Relaxed structures from a DFT study of the etch step (*O)3ZrF + H2O(g) → (*O)2ZrF(OH)···*OH (H2O adding across the Zr-O back bond; Zr in place of the reacting Si atom) on α-cristobalite SiO2(101) with 4.9 single silanols per nm²

They can include metastable forms, forms that only their symmetry keeps from distorting, and reference structures, such as a clean host or a free molecule. Many lattices were held, and may come from another functional. Learned potentials proposed many of the starting structures, and made any amorphous part.

A slab (1 F, 17 H, 64 O, 31 Si and 1 Zr atoms), relaxed in r2SCAN+rVV10 with the first 40 atoms held:
114
Lattice="12.8567 0 0 -2.0524 12.6918 0 0 0 25" pbc="T T F"
H 7.08 2.814 6
H 3.353 5.987 6
H -0.375 9.16 6
H 8.755 12.333 6
H 1.73 0.184 6.474
H 10.859 3.357 6.474
H 7.132 6.53 6.474
H 3.405 9.703 6.474
O 5.86 1.102 7.332
O 2.133 4.275 7.332
O 11.262 7.448 7.332
O 7.535 10.621 7.332
Si 6.589 2.542 7.355
Si 2.862 5.715 7.355
Si -0.866 8.888 7.355
Si 8.264 12.061 7.355
Si 2.254 0.295 7.843
O 9.267 0.518 7.774
Si 11.383 3.467 7.843
O 5.539 3.691 7.774
Si 7.656 6.64 7.843
O 1.812 6.864 7.774
Si 3.929 9.813 7.843
O 10.941 10.037 7.774
O 0 2.816 7.898
O 9.129 5.989 7.898
O 5.402 9.162 7.898
O 1.675 12.335 7.898
Si 5.232 0.017 8.345
O 2.383 1.84 8.29
Si 1.505 3.19 8.345
O 11.512 5.013 8.29
Si 10.634 6.363 8.345
O 7.785 8.186 8.29
Si 6.907 9.536 8.345
O 4.058 11.358 8.29
O 7.806 2.577 8.414
O 4.078 5.75 8.414
O 0.351 8.923 8.414
O 9.481 12.096 8.414
Si 5.378 4.892 8.849
Si 9.104 1.715 8.86
O 10.408 2.669 8.865
O 6.677 5.853 8.864
Si 1.65 8.064 8.856
O 2.953 9.027 8.865
Si 10.778 11.239 8.851
O -0.772 12.19 8.863
O 1.567 3.864 9.811
O 10.64 7.031 9.815
O 6.913 10.178 9.827
O 5.276 0.595 9.852
O 5.197 4.287 10.332
O 10.547 10.681 10.346
O 8.9 1.108 10.351
O 1.468 7.492 10.353
H 5.151 11.767 10.817
Si 4.464 0.415 11.243
O 0.181 2.168 11.197
O 1.618 11.692 11.197
Si 0.91 3.61 11.258
O 9.161 5.439 11.26
Si 9.99 6.826 11.279
O 5.467 8.524 11.301
Si 6.292 9.905 11.286
O 3.45 1.665 11.451
O -0.127 4.796 11.594
O 9.011 8.062 11.633
O 5.271 11.187 11.586
Si 9.504 1.403 11.845
Si 5.719 4.483 11.854
Si 1.957 7.696 11.889
Si 11.075 10.87 11.864
O 10.975 0.746 11.966
O -0.351 10.149 12.033
O 9.655 2.997 12.064
O 7.191 3.859 12.06
O 3.425 7.07 12.11
O 5.797 6.045 12.236
O -1.553 12.434 12.235
Si 12.499 1.114 12.305
Si 8.726 4.296 12.33
O 2.065 9.27 12.26
Si 1.169 10.61 12.332
O 2.051 3.624 12.415
O 11.18 6.797 12.371
Si 4.976 7.423 12.412
O 7.419 9.978 12.42
O 5.507 0.444 12.458
Si 3.373 2.731 12.678
Si -0.37 5.923 12.742
O 4.682 3.666 12.797
O 0.906 6.914 12.838
Si 8.771 9.156 12.814
O 10.01 10.191 12.865
O 8.562 0.725 12.952
Zr 4.912 12.467 13.568
O -0.214 1.798 13.781
O 8.867 4.836 13.846
O 1.392 11.247 13.812
O 5.309 7.979 13.886
H 5.169 8.945 14.048
H 1.078 12.146 13.963
O 3.146 1.913 14.08
H 0.63 1.673 14.231
H 9.75 5.044 14.178
O -0.716 5.195 14.154
H -0.401 4.293 14.277
O 8.609 8.494 14.272
O 4.929 10.6 14.334
H 7.774 8.044 14.453
H 3.893 1.899 14.689
F 6.423 0.663 15.184
H 4.499 10.493 15.191

A slab (1 F, 17 H, 64 O, 31 Si and 1 Zr atoms), relaxed in r2SCAN+rVV10 with the first 40 atoms held:
114
Lattice="12.8567 0 0 -2.0524 12.6918 0 0 0 25" pbc="T T F"
H 7.08 2.814 6
H 3.353 5.987 6
H -0.375 9.16 6
H 8.755 12.333 6
H 1.73 0.184 6.474
H 10.859 3.357 6.474
H 7.132 6.53 6.474
H 3.405 9.703 6.474
O 5.86 1.102 7.332
O 2.133 4.275 7.332
O 11.262 7.448 7.332
O 7.535 10.621 7.332
Si 6.589 2.542 7.355
Si 2.862 5.715 7.355
Si -0.866 8.888 7.355
Si 8.264 12.061 7.355
Si 2.254 0.295 7.843
O 9.267 0.518 7.774
Si 11.383 3.467 7.843
O 5.539 3.691 7.774
Si 7.656 6.64 7.843
O 1.812 6.864 7.774
Si 3.929 9.813 7.843
O 10.941 10.037 7.774
O 0 2.816 7.898
O 9.129 5.989 7.898
O 5.402 9.162 7.898
O 1.675 12.335 7.898
Si 5.232 0.017 8.345
O 2.383 1.84 8.29
Si 1.505 3.19 8.345
O 11.512 5.013 8.29
Si 10.634 6.363 8.345
O 7.785 8.186 8.29
Si 6.907 9.536 8.345
O 4.058 11.358 8.29
O 7.806 2.577 8.414
O 4.078 5.75 8.414
O 0.351 8.923 8.414
O 9.481 12.096 8.414
Si 1.65 8.062 8.849
Si 9.106 1.716 8.862
O 10.406 2.676 8.862
Si 5.38 4.892 8.851
O 6.677 5.854 8.864
O 2.954 9.027 8.876
Si 10.78 11.238 8.853
O -0.772 12.192 8.864
O 5.219 0.613 9.848
O 1.549 3.889 9.797
O 10.648 7.018 9.82
O 6.898 10.164 9.835
O 5.205 4.3 10.343
O 1.46 7.453 10.331
O 10.581 10.657 10.346
O 8.927 1.13 10.354
O 0.202 2.181 11.202
Si 0.891 3.642 11.244
O 9.165 5.383 11.233
O 5.51 8.418 11.237
Si 4.439 0.454 11.257
Si 9.971 6.786 11.263
Si 6.247 9.86 11.273
H 4.243 10.809 11.306
O 1.653 11.692 11.257
O 3.395 1.678 11.46
O -0.173 4.814 11.571
O 8.972 8.016 11.597
O 5.122 11.011 11.656
Si 9.502 1.351 11.862
Si 5.7 4.453 11.879
Si 1.936 7.679 11.861
Si 11.076 10.866 11.876
O 11 0.763 11.985
O 7.18 3.858 12.107
O 3.403 7.051 12.113
O -0.345 10.167 12.116
O 9.612 2.943 12.171
O 2.088 9.26 12.169
O -1.564 12.428 12.226
Si 12.524 1.128 12.318
Si 8.723 4.277 12.346
O 5.785 6.014 12.298
O 2.043 3.727 12.381
O 11.131 6.792 12.393
Si 4.953 7.387 12.375
O 7.382 9.975 12.405
Si 1.189 10.598 12.378
O 5.475 0.531 12.479
Si 3.303 2.755 12.683
Si -0.4 5.926 12.732
O 4.653 3.637 12.799
O 0.87 6.931 12.819
Si 8.73 9.131 12.751
O 9.98 10.15 12.834
O 8.586 0.558 12.906
Zr 4.844 12.533 13.621
O -0.145 1.803 13.789
O 8.932 4.931 13.822
O 5.143 8.09 13.837
O 1.42 11.176 13.871
O 2.912 2.022 14.083
O -0.734 5.196 14.147
H 0.753 1.748 14.151
H 9.827 4.868 14.184
H 6.044 8.095 14.193
O 8.376 8.409 14.165
H -0.323 4.339 14.316
H 4.467 9.865 14.274
H 2.292 10.958 14.256
H 3.478 1.313 14.405
H 8.825 7.583 14.377
O 4.244 10.805 14.362
F 6.613 0.952 15.152

A slab (1 F, 17 H, 64 O, 31 Si and 1 Zr atoms), relaxed in r2SCAN+rVV10 with the first 40 atoms held:
114
Lattice="12.8567 0 0 -2.0524 12.6918 0 0 0 25" pbc="T T F"
H 7.08 2.814 6
H 3.353 5.987 6
H -0.375 9.16 6
H 8.755 12.333 6
H 1.73 0.184 6.474
H 10.859 3.357 6.474
H 7.132 6.53 6.474
H 3.405 9.703 6.474
O 5.86 1.102 7.332
O 2.133 4.275 7.332
O 11.262 7.448 7.332
O 7.535 10.621 7.332
Si 6.589 2.542 7.355
Si 2.862 5.715 7.355
Si -0.866 8.888 7.355
Si 8.264 12.061 7.355
Si 2.254 0.294 7.843
O 9.266 0.518 7.774
Si 11.383 3.467 7.843
O 5.539 3.691 7.774
Si 7.656 6.64 7.843
O 1.812 6.864 7.774
Si 3.929 9.813 7.843
O 10.942 10.037 7.774
O 0 2.816 7.898
O 9.129 5.989 7.898
O 5.402 9.162 7.898
O 1.675 12.335 7.898
Si 5.232 0.017 8.345
O 2.383 1.84 8.29
Si 1.505 3.19 8.345
O 11.512 5.013 8.29
Si 10.634 6.363 8.345
O 7.785 8.186 8.29
Si 6.907 9.536 8.345
O 4.058 11.358 8.29
O 7.806 2.577 8.414
O 4.078 5.75 8.414
O 0.351 8.923 8.414
O 9.48 12.096 8.414
Si 5.38 4.894 8.847
Si 1.651 8.062 8.849
Si 9.104 1.715 8.86
O 10.407 2.67 8.868
O 6.676 5.858 8.863
O 2.953 9.023 8.865
Si 10.781 11.238 8.854
O -0.775 12.194 8.863
O 5.238 0.613 9.85
O 1.541 3.898 9.794
O 10.651 7.041 9.81
O 6.922 10.17 9.831
O 5.218 4.295 10.335
O 1.473 7.447 10.33
O 10.584 10.663 10.35
O 8.9 1.103 10.354
H 5.452 12.024 10.83
O 0.144 2.248 11.215
Si 0.869 3.691 11.241
O 9.1 5.492 11.232
Si 9.952 6.864 11.249
Si 4.427 0.508 11.255
O 5.365 8.647 11.347
Si 6.237 10.001 11.277
O 1.556 11.799 11.271
O 3.441 1.79 11.426
O 5.287 11.336 11.498
O -0.175 4.888 11.551
O 8.982 8.12 11.563
Si 9.478 1.44 11.86
Si 5.691 4.55 11.863
Si 1.919 7.732 11.861
Si 11.065 10.914 11.88
O 10.958 0.821 12.019
O 9.605 3.045 12.028
O 2.052 9.317 12.111
O 7.158 3.951 12.156
O 5.784 6.141 12.158
O 3.376 7.11 12.181
O -0.364 10.224 12.161
O -1.594 12.486 12.184
Si 12.493 1.178 12.324
Si 8.712 4.355 12.329
O 2.013 3.766 12.386
O 11.103 6.847 12.386
Si 4.924 7.481 12.399
O 7.365 10.028 12.426
Si 1.18 10.656 12.368
O 5.46 0.592 12.479
Si 3.314 2.841 12.668
Si -0.419 5.991 12.717
Si 8.721 9.197 12.749
O 4.622 3.787 12.804
O 0.84 7.002 12.822
O 9.961 10.226 12.849
O 8.529 0.762 12.948
Zr 4.834 12.556 13.59
O -0.155 1.818 13.806
O 8.991 4.929 13.823
O 5.178 8.038 13.914
O 1.469 11.194 13.869
O 2.963 2.083 14.064
H 9.912 4.91 14.123
O -0.772 5.255 14.127
O 8.374 8.446 14.15
H 0.745 1.756 14.16
H 6.097 8.028 14.223
H 4.629 9.797 14.193
O 4.399 10.741 14.171
H 2.324 10.909 14.234
H 3.606 1.465 14.429
H -0.287 4.455 14.357
H 8.919 7.7 14.423
F 6.494 0.839 15.194
